Relaxed structures from a DFT study of CH3CH2CH adsorbed on Ir(111)

They can include metastable forms and reference structures, such as a clean host or a free molecule. Learned potentials proposed many of the starting structures, and made any amorphous part.

A slab (C3H6Ir96), relaxed in rev-vdW-DF2 with the first 64 atoms held:
105
Lattice="10.9144 0 0 -5.4572 9.4522 0 0 0 30" pbc="T T F"
Ir 1.364 0.788 6
Ir 4.093 0.788 6
Ir 6.822 0.788 6
Ir 9.55 0.788 6
Ir 0 3.151 6
Ir 2.729 3.151 6
Ir 5.457 3.151 6
Ir 8.186 3.151 6
Ir -1.364 5.514 6
Ir 1.364 5.514 6
Ir 4.093 5.514 6
Ir 6.822 5.514 6
Ir -2.729 7.877 6
Ir 0 7.877 6
Ir 2.729 7.877 6
Ir 5.457 7.877 6
Ir 0 0 8.228
Ir 2.729 0 8.228
Ir 5.457 0 8.228
Ir 8.186 0 8.228
Ir -1.364 2.363 8.228
Ir 1.364 2.363 8.228
Ir 4.093 2.363 8.228
Ir 6.822 2.363 8.228
Ir -2.729 4.726 8.228
Ir 0 4.726 8.228
Ir 2.729 4.726 8.228
Ir 5.457 4.726 8.228
Ir -4.093 7.089 8.228
Ir -1.364 7.089 8.228
Ir 1.364 7.089 8.228
Ir 4.093 7.089 8.228
Ir 0 1.575 10.456
Ir 2.729 1.575 10.456
Ir 5.457 1.575 10.456
Ir 8.186 1.575 10.456
Ir -1.364 3.938 10.456
Ir 1.364 3.938 10.456
Ir 4.093 3.938 10.456
Ir 6.822 3.938 10.456
Ir -2.729 6.301 10.456
Ir 0 6.301 10.456
Ir 2.729 6.301 10.456
Ir 5.457 6.301 10.456
Ir -4.093 8.665 10.456
Ir -1.364 8.665 10.456
Ir 1.364 8.665 10.456
Ir 4.093 8.665 10.456
Ir 1.364 0.788 12.684
Ir 4.093 0.788 12.684
Ir 6.822 0.788 12.684
Ir 9.55 0.788 12.684
Ir 0 3.151 12.684
Ir 2.729 3.151 12.684
Ir 5.457 3.151 12.684
Ir 8.186 3.151 12.684
Ir -1.364 5.514 12.684
Ir 1.364 5.514 12.684
Ir 4.093 5.514 12.684
Ir 6.822 5.514 12.684
Ir -2.729 7.877 12.684
Ir 0 7.877 12.684
Ir 2.729 7.877 12.684
Ir 5.457 7.877 12.684
Ir 2.735 0 14.899
Ir 5.46 0 14.893
Ir 8.187 -0.001 14.903
Ir -1.363 2.363 14.899
Ir 1.374 2.363 14.901
Ir 4.104 2.373 14.909
Ir 6.824 2.373 14.904
Ir 0.002 4.717 14.913
Ir 2.737 4.725 14.898
Ir 5.46 4.712 14.909
Ir 8.182 4.72 14.898
Ir -1.362 7.076 14.896
Ir 1.367 7.078 14.898
Ir 4.1 7.08 14.906
Ir 6.823 7.078 14.91
Ir -5.452 9.451 14.897
Ir 5.472 1.51 17.057
Ir 0.013 1.572 17.082
Ir 2.734 1.564 17.084
Ir 8.203 1.563 17.087
Ir -1.369 3.927 17.084
Ir 1.397 3.923 17.083
Ir -2.708 6.293 17.077
Ir 0.01 6.289 17.082
Ir 2.73 6.294 17.078
Ir 5.463 6.348 17.079
Ir -1.352 8.642 17.081
Ir 1.378 8.642 17.08
Ir -4.069 8.672 17.083
Ir 4.098 8.675 17.078
Ir 4.117 3.922 17.209
Ir 6.827 3.919 17.2
C 5.481 3.967 18.794
H 5.443 6.144 19.161
H 5.488 3.027 19.374
C 5.486 5.157 19.727
H 7.629 5.297 20.06
H 4.544 5.16 20.308
C 6.703 5.204 20.648
H 6.769 4.278 21.24
H 6.638 6.055 21.341

A slab (C3H6Ir96), relaxed in rev-vdW-DF2 with the first 64 atoms held:
105
Lattice="10.9144 0 0 -5.4572 9.4522 0 0 0 30" pbc="T T F"
Ir 1.364 0.788 6
Ir 4.093 0.788 6
Ir 6.822 0.788 6
Ir 9.55 0.788 6
Ir 0 3.151 6
Ir 2.729 3.151 6
Ir 5.457 3.151 6
Ir 8.186 3.151 6
Ir -1.364 5.514 6
Ir 1.364 5.514 6
Ir 4.093 5.514 6
Ir 6.822 5.514 6
Ir -2.729 7.877 6
Ir 0 7.877 6
Ir 2.729 7.877 6
Ir 5.457 7.877 6
Ir 0 0 8.228
Ir 2.729 0 8.228
Ir 5.457 0 8.228
Ir 8.186 0 8.228
Ir -1.364 2.363 8.228
Ir 1.364 2.363 8.228
Ir 4.093 2.363 8.228
Ir 6.822 2.363 8.228
Ir -2.729 4.726 8.228
Ir 0 4.726 8.228
Ir 2.729 4.726 8.228
Ir 5.457 4.726 8.228
Ir -4.093 7.089 8.228
Ir -1.364 7.089 8.228
Ir 1.364 7.089 8.228
Ir 4.093 7.089 8.228
Ir 0 1.575 10.456
Ir 2.729 1.575 10.456
Ir 5.457 1.575 10.456
Ir 8.186 1.575 10.456
Ir -1.364 3.938 10.456
Ir 1.364 3.938 10.456
Ir 4.093 3.938 10.456
Ir 6.822 3.938 10.456
Ir -2.729 6.301 10.456
Ir 0 6.301 10.456
Ir 2.729 6.301 10.456
Ir 5.457 6.301 10.456
Ir -4.093 8.665 10.456
Ir -1.364 8.665 10.456
Ir 1.364 8.665 10.456
Ir 4.093 8.665 10.456
Ir 1.364 0.788 12.684
Ir 4.093 0.788 12.684
Ir 6.822 0.788 12.684
Ir 9.55 0.788 12.684
Ir 0 3.151 12.684
Ir 2.729 3.151 12.684
Ir 5.457 3.151 12.684
Ir 8.186 3.151 12.684
Ir -1.364 5.514 12.684
Ir 1.364 5.514 12.684
Ir 4.093 5.514 12.684
Ir 6.822 5.514 12.684
Ir -2.729 7.877 12.684
Ir 0 7.877 12.684
Ir 2.729 7.877 12.684
Ir 5.457 7.877 12.684
Ir -1.36 2.36 14.896
Ir 1.371 2.363 14.901
Ir 4.096 2.371 14.912
Ir 6.823 2.362 14.903
Ir -2.727 4.725 14.898
Ir 0.008 4.726 14.899
Ir 2.738 4.738 14.913
Ir 5.461 4.739 14.912
Ir -1.362 7.08 14.911
Ir 1.368 7.089 14.893
Ir 4.096 7.077 14.915
Ir 6.821 7.083 14.894
Ir -5.452 9.442 14.899
Ir -2.725 9.44 14.896
Ir 0.001 9.443 14.898
Ir 2.731 9.444 14.899
Ir 2.734 1.542 17.082
Ir 5.479 1.539 17.08
Ir 0.02 1.572 17.084
Ir 8.196 1.574 17.08
Ir -1.352 3.933 17.08
Ir 1.358 3.921 17.082
Ir 4.11 3.864 17.081
Ir 6.852 3.92 17.084
Ir -2.734 6.289 17.082
Ir 0.032 6.285 17.081
Ir -4.086 8.649 17.078
Ir -1.354 8.647 17.082
Ir 1.38 8.65 17.079
Ir 4.101 8.712 17.065
Ir 2.754 6.291 17.202
Ir 5.458 6.29 17.206
C 4.104 6.204 18.793
H 4.157 4.014 19.122
H 4.101 7.136 19.386
C 4.096 4.998 19.701
H 1.951 4.826 20.001
H 5.032 4.984 20.29
C 2.868 4.911 20.605
H 2.782 5.818 21.222
H 2.934 4.04 21.272

A slab (C3H6Ir96), relaxed in rev-vdW-DF2 with the first 64 atoms held:
105
Lattice="10.9144 0 0 -5.4572 9.4522 0 0 0 30" pbc="T T F"
Ir 1.364 0.788 6
Ir 4.093 0.788 6
Ir 6.822 0.788 6
Ir 9.55 0.788 6
Ir 0 3.151 6
Ir 2.729 3.151 6
Ir 5.457 3.151 6
Ir 8.186 3.151 6
Ir -1.364 5.514 6
Ir 1.364 5.514 6
Ir 4.093 5.514 6
Ir 6.822 5.514 6
Ir -2.729 7.877 6
Ir 0 7.877 6
Ir 2.729 7.877 6
Ir 5.457 7.877 6
Ir 0 0 8.228
Ir 2.729 0 8.228
Ir 5.457 0 8.228
Ir 8.186 0 8.228
Ir -1.364 2.363 8.228
Ir 1.364 2.363 8.228
Ir 4.093 2.363 8.228
Ir 6.822 2.363 8.228
Ir -2.729 4.726 8.228
Ir 0 4.726 8.228
Ir 2.729 4.726 8.228
Ir 5.457 4.726 8.228
Ir -4.093 7.089 8.228
Ir -1.364 7.089 8.228
Ir 1.364 7.089 8.228
Ir 4.093 7.089 8.228
Ir 0 1.575 10.456
Ir 2.729 1.575 10.456
Ir 5.457 1.575 10.456
Ir 8.186 1.575 10.456
Ir -1.364 3.938 10.456
Ir 1.364 3.938 10.456
Ir 4.093 3.938 10.456
Ir 6.822 3.938 10.456
Ir -2.729 6.301 10.456
Ir 0 6.301 10.456
Ir 2.729 6.301 10.456
Ir 5.457 6.301 10.456
Ir -4.093 8.665 10.456
Ir -1.364 8.665 10.456
Ir 1.364 8.665 10.456
Ir 4.093 8.665 10.456
Ir 1.364 0.788 12.684
Ir 4.093 0.788 12.684
Ir 6.822 0.788 12.684
Ir 9.55 0.788 12.684
Ir 0 3.151 12.684
Ir 2.729 3.151 12.684
Ir 5.457 3.151 12.684
Ir 8.186 3.151 12.684
Ir -1.364 5.514 12.684
Ir 1.364 5.514 12.684
Ir 4.093 5.514 12.684
Ir 6.822 5.514 12.684
Ir -2.729 7.877 12.684
Ir 0 7.877 12.684
Ir 2.729 7.877 12.684
Ir 5.457 7.877 12.684
Ir -1.356 2.364 14.898
Ir 1.366 2.368 14.904
Ir 4.096 2.361 14.899
Ir 6.827 2.36 14.898
Ir -2.715 4.727 14.9
Ir 0.005 4.743 14.918
Ir 2.727 4.726 14.896
Ir 5.461 4.724 14.899
Ir -4.083 7.087 14.903
Ir -1.345 7.078 14.914
Ir 1.352 7.076 14.917
Ir 4.09 7.086 14.904
Ir -5.453 9.45 14.897
Ir -2.721 9.444 14.903
Ir 0.006 9.441 14.899
Ir 2.731 9.445 14.901
Ir 0.013 1.565 17.081
Ir 2.744 1.568 17.082
Ir 5.471 1.573 17.08
Ir 8.202 1.568 17.088
Ir -1.367 3.919 17.074
Ir 1.387 3.913 17.08
Ir 4.107 3.93 17.083
Ir 6.832 3.928 17.081
Ir -2.733 6.287 17.081
Ir 2.767 6.292 17.078
Ir 5.474 6.292 17.082
Ir -4.085 8.661 17.082
Ir -1.359 8.678 17.079
Ir 1.382 8.676 17.075
Ir 4.11 8.659 17.081
Ir 0.012 6.3 17.338
C 0.037 6.291 19.224
H -0.497 5.472 19.738
H 1.075 8.13 19.655
H 2.702 6.252 19.977
C 0.746 7.202 20.158
C 1.966 6.48 20.765
H 0.047 7.481 20.971
H 1.679 5.534 21.247
H 2.446 7.125 21.514

A slab (C3H6Ir96), relaxed in rev-vdW-DF2 with the first 64 atoms held:
105
Lattice="10.9144 0 0 -5.4572 9.4522 0 0 0 30" pbc="T T F"
Ir 1.364 0.788 6
Ir 4.093 0.788 6
Ir 6.822 0.788 6
Ir 9.55 0.788 6
Ir 0 3.151 6
Ir 2.729 3.151 6
Ir 5.457 3.151 6
Ir 8.186 3.151 6
Ir -1.364 5.514 6
Ir 1.364 5.514 6
Ir 4.093 5.514 6
Ir 6.822 5.514 6
Ir -2.729 7.877 6
Ir 0 7.877 6
Ir 2.729 7.877 6
Ir 5.457 7.877 6
Ir 0 0 8.228
Ir 2.729 0 8.228
Ir 5.457 0 8.228
Ir 8.186 0 8.228
Ir -1.364 2.363 8.228
Ir 1.364 2.363 8.228
Ir 4.093 2.363 8.228
Ir 6.822 2.363 8.228
Ir -2.729 4.726 8.228
Ir 0 4.726 8.228
Ir 2.729 4.726 8.228
Ir 5.457 4.726 8.228
Ir -4.093 7.089 8.228
Ir -1.364 7.089 8.228
Ir 1.364 7.089 8.228
Ir 4.093 7.089 8.228
Ir 0 1.575 10.456
Ir 2.729 1.575 10.456
Ir 5.457 1.575 10.456
Ir 8.186 1.575 10.456
Ir -1.364 3.938 10.456
Ir 1.364 3.938 10.456
Ir 4.093 3.938 10.456
Ir 6.822 3.938 10.456
Ir -2.729 6.301 10.456
Ir 0 6.301 10.456
Ir 2.729 6.301 10.456
Ir 5.457 6.301 10.456
Ir -4.093 8.665 10.456
Ir -1.364 8.665 10.456
Ir 1.364 8.665 10.456
Ir 4.093 8.665 10.456
Ir 1.364 0.788 12.684
Ir 4.093 0.788 12.684
Ir 6.822 0.788 12.684
Ir 9.55 0.788 12.684
Ir 0 3.151 12.684
Ir 2.729 3.151 12.684
Ir 5.457 3.151 12.684
Ir 8.186 3.151 12.684
Ir -1.364 5.514 12.684
Ir 1.364 5.514 12.684
Ir 4.093 5.514 12.684
Ir 6.822 5.514 12.684
Ir -2.729 7.877 12.684
Ir 0 7.877 12.684
Ir 2.729 7.877 12.684
Ir 5.457 7.877 12.684
Ir 5.47 0.005 14.896
Ir 8.195 0.003 14.913
Ir -1.364 2.362 14.9
Ir 1.367 2.36 14.897
Ir 4.103 2.367 14.908
Ir 6.825 2.37 14.898
Ir 0.001 4.725 14.903
Ir 2.741 4.724 14.909
Ir 5.471 4.731 14.908
Ir 8.179 4.718 14.905
Ir -1.363 7.086 14.893
Ir 1.375 7.092 14.898
Ir 4.097 7.083 14.899
Ir 6.819 7.075 14.908
Ir -5.453 9.444 14.901
Ir -2.725 9.447 14.899
Ir 0.009 1.566 17.082
Ir 2.734 1.55 17.082
Ir 5.476 1.561 17.077
Ir 8.192 1.586 17.084
Ir -1.346 3.93 17.088
Ir 1.357 3.929 17.079
Ir 4.055 3.91 17.079
Ir -2.665 6.321 17.057
Ir 0.026 6.301 17.08
Ir 2.735 6.304 17.079
Ir 4.122 8.645 17.082
Ir -4.08 8.666 17.083
Ir -1.339 8.665 17.081
Ir 1.381 8.662 17.082
Ir 6.838 3.944 17.206
Ir 5.484 6.291 17.201
C 6.116 5.09 18.793
H 4.24 3.978 19.147
H 6.926 5.562 19.379
C 5.074 4.504 19.718
H 3.883 6.292 20.049
H 5.534 3.682 20.299
C 4.421 5.533 20.638
H 5.187 6.051 21.236
H 3.711 5.05 21.325
